Relaxed structures: AlAs0.25Sb0.75/GaP0.0625Sb0.9375 on In0.875Al0.125As(001)

Each layer is strained to the substrate's lattice, and an alloy is one quasirandom cell.

Bulk GaP0.0625Sb0.9375, strained in its (001) plane (GaP0.0625Sb0.9375), relaxed in r2SCAN+rVV10:
{"group": "Pmm2", "cell": {"a": 8.533, "b": 8.533, "c": 12.19}, "sites": [["Ga", "2e", 0.2474, 0, 0.5593], ["Ga", "2e", 0.2494, 0, 0.0624], ["Ga", "2f", 0.2327, 0.5, 0.0725], ["Ga", "2f", 0.25, 0.5, 0.5623], ["Ga", "2g", 0, 0.2498, 0.8127], ["Ga", "2g", 0, 0.2671, 0.3025], ["Ga", "2h", 0.5, 0.2508, 0.3127], ["Ga", "2h", 0.5, 0.2527, 0.8157], ["P", "1b", 0, 0.5, 0.1876], ["Sb", "1a", 0, 0, 0.1877], ["Sb", "1a", 0, 0, 0.6873], ["Sb", "1b", 0, 0.5, 0.6876], ["Sb", "1c", 0.5, 0, 0.1876], ["Sb", "1c", 0.5, 0, 0.6875], ["Sb", "1d", 0.5, 0.5, 0.1871], ["Sb", "1d", 0.5, 0.5, 0.6876], ["Sb", "4i", 0.2468, 0.253, 0.4342], ["Sb", "4i", 0.247, 0.2532, 0.9408]]}

A superlattice of the two layers (24 Al, 6 As, 24 Ga, 2 P and 40 Sb atoms), relaxed in r2SCAN:
96
Lattice="8.5334 0 0 0 8.5334 0 0 0 36.4139" pbc="T T T"
Al 0.051 4.271 0.628
Al 4.216 4.244 0.677
Al 4.144 0.025 0.844
Al 0.113 8.531 0.801
Sb 6.423 4.247 2.178
As 2.105 0.023 2.295
Sb 6.417 0.015 2.255
Sb 2.109 4.258 2.274
Al 2.122 6.507 3.71
Al 2.031 2.044 3.768
Al 6.515 2.145 3.817
Al 6.404 6.382 3.759
Sb 4.261 2.125 5.237
As 0.017 2.12 5.253
Sb 0.01 6.406 5.313
Sb 4.251 6.41 5.301
Al 0.014 4.131 6.738
Al 4.272 0.035 6.841
Al 8.53 0.13 6.751
Al 4.254 4.234 6.826
Sb 2.112 0.064 8.361
Sb 6.424 0.065 8.363
Sb 2.111 4.199 8.361
Sb 6.422 4.203 8.362
Al 2.117 6.395 9.821
Al 6.417 6.413 9.837
Al 2.132 2.136 10.026
Al 6.4 2.119 10.038
As 0.01 2.12 11.382
As 4.255 2.119 11.383
Sb 0.01 6.41 11.398
Sb 4.257 6.41 11.393
Al 4.279 4.137 12.825
Al 8.521 4.15 12.805
Al 0.093 0.114 12.855
Al 4.168 0.129 12.875
As 2.115 0.079 14.306
Sb 6.412 0.066 14.331
Sb 2.121 4.219 14.349
Sb 6.415 4.2 14.423
Al 2.13 6.531 15.687
Al 2.038 2.031 15.866
Al 6.399 6.446 15.855
Al 6.522 2.078 16.035
Sb 0.059 6.448 17.335
Sb 4.205 6.465 17.345
As 0.071 2.066 17.394
Sb 4.223 2.076 17.391
Ga 0.049 4.175 18.732
Ga 4.227 4.276 18.814
Ga 0.147 0.067 18.914
Ga 4.109 -0.001 19.001
Sb 6.414 0.01 20.345
Sb 6.423 4.255 20.275
P 2.109 0.016 20.36
Sb 2.115 4.257 20.35
Ga 2.104 6.548 21.741
Ga 2.129 1.99 21.766
Ga 6.429 6.387 21.835
Ga 6.402 2.145 21.858
Sb 4.248 6.42 23.315
Sb 0.018 2.116 23.362
Sb 4.246 2.115 23.354
Sb 0.021 6.419 23.368
Ga 8.529 0.003 24.92
Ga 0.021 4.266 24.898
Ga 4.246 4.276 24.875
Ga 4.271 8.525 24.902
Sb 2.138 4.269 26.447
Sb 2.137 8.532 26.446
Sb 6.396 8.532 26.449
Sb 6.395 4.269 26.452
Ga 2.136 2.137 27.982
Ga 6.397 2.109 28.014
Ga 2.134 6.397 27.983
Ga 6.399 6.425 28.015
Sb 0.02 2.112 29.549
Sb 4.246 2.112 29.548
Sb 0.021 6.421 29.545
Sb 4.246 6.421 29.545
Ga 4.277 4.268 31.044
Ga 8.523 4.27 31.051
Ga 0.146 8.529 31.147
Ga 4.12 8.532 31.142
P 2.138 8.53 32.536
Sb 6.395 8.529 32.549
Sb 2.138 4.269 32.552
Sb 6.394 4.273 32.618
Ga 2.133 1.979 33.93
Ga 2.146 6.553 33.945
Ga 6.396 2.094 34.114
Ga 6.383 6.443 34.135
Sb 0.057 2.074 35.566
Sb 4.205 2.074 35.575
Sb 0.058 6.461 35.564
Sb 4.203 6.459 35.622
